Relaxed point defects in Y5ZrN6 (C2/m)

Each is one defect in a periodic cell, named by the atoms that it adds and removes. Nearby atoms may have rearranged, and its site needn't be the most stable one. Unless it was free, the lattice is the bulk crystal's, which may come from another functional.

One interstitial N atom (N37Y30Zr6), relaxed in r2SCAN with the lattice free:
73
Lattice="-6.9226 5.1157 -5.5498 0 -10.2315 0 2.8733 -15.3473 16.7637" pbc="T T T"
N -5.881 -3.476 -4.117
N -5.998 -0.002 -4.109
N -5.881 3.473 -4.117
Zr -4.959 -5.117 -2.792
Y -4.943 -1.677 -2.76
Y -4.943 1.674 -2.76
N -3.399 -0.002 -1.796
N -4.003 -6.788 -1.437
N -4.003 -3.446 -1.437
N -4.479 -0.002 -1.034
Y -3.007 -8.565 -0.029
Y -2.972 -5.117 -0.013
Y -3.007 -1.67 -0.029
N -2.095 -10.233 1.396
N -1.97 -6.767 1.414
N -5.079 -5.117 1.447
N -1.97 -3.468 1.414
N -4.974 -8.579 1.518
N -4.974 -1.656 1.518
Y -1.014 -11.943 2.768
Zr -4.028 -10.233 2.804
Y -1.014 -8.524 2.768
Y -4 -6.828 2.78
Zr -1.043 -5.117 2.812
Y -4 -3.407 2.78
N -0.156 -13.697 4.125
N -3.05 -11.867 4.135
N 0.068 -10.233 4.118
N -3.05 -8.6 4.135
N -0.156 -6.77 4.125
N -2.922 -5.117 4.129
Y -2.057 -13.633 5.58
Y -4.989 -11.949 5.578
Y 0.951 -11.932 5.566
Y -2.008 -10.233 5.565
Y -4.989 -8.518 5.578
Y 0.951 -8.534 5.566
Y -2.057 -6.833 5.58
Y 0.761 -15.349 5.701
N -3.976 -13.715 7.035
N -0.992 -11.873 7.016
N -4.019 -10.233 6.989
N -0.992 -8.593 7.016
N -3.976 -6.751 7.035
N -1.198 -15.349 7.072
Y -0.062 -17.072 8.395
Zr -3.033 -15.349 8.396
Y -0.062 -13.626 8.395
Y -2.999 -11.949 8.387
Zr -0.04 -10.233 8.371
Y -2.999 -8.517 8.387
N 0.894 -18.84 9.711
N -2.082 -16.979 9.745
N 1.028 -15.349 9.705
N -2.082 -13.719 9.745
N 0.894 -11.858 9.711
N -1.944 -10.233 9.736
Y -1.051 -18.76 11.193
Y -4.045 -17.053 11.19
Y -1.043 -15.349 11.174
Y -4.045 -13.645 11.19
Y -1.051 -11.938 11.193
Y -4.027 -10.233 11.174
Y 1.91 -10.233 11.156
N 0.016 -17.023 12.524
N 0.016 -13.675 12.524
N -0.153 -20.465 12.617
Zr 1.075 -15.349 13.839
Y 0.924 -22.17 13.954
Y 0.924 -18.76 13.954
N 1.956 -23.906 15.296
N 1.967 -20.465 15.31
N 1.956 -17.023 15.296
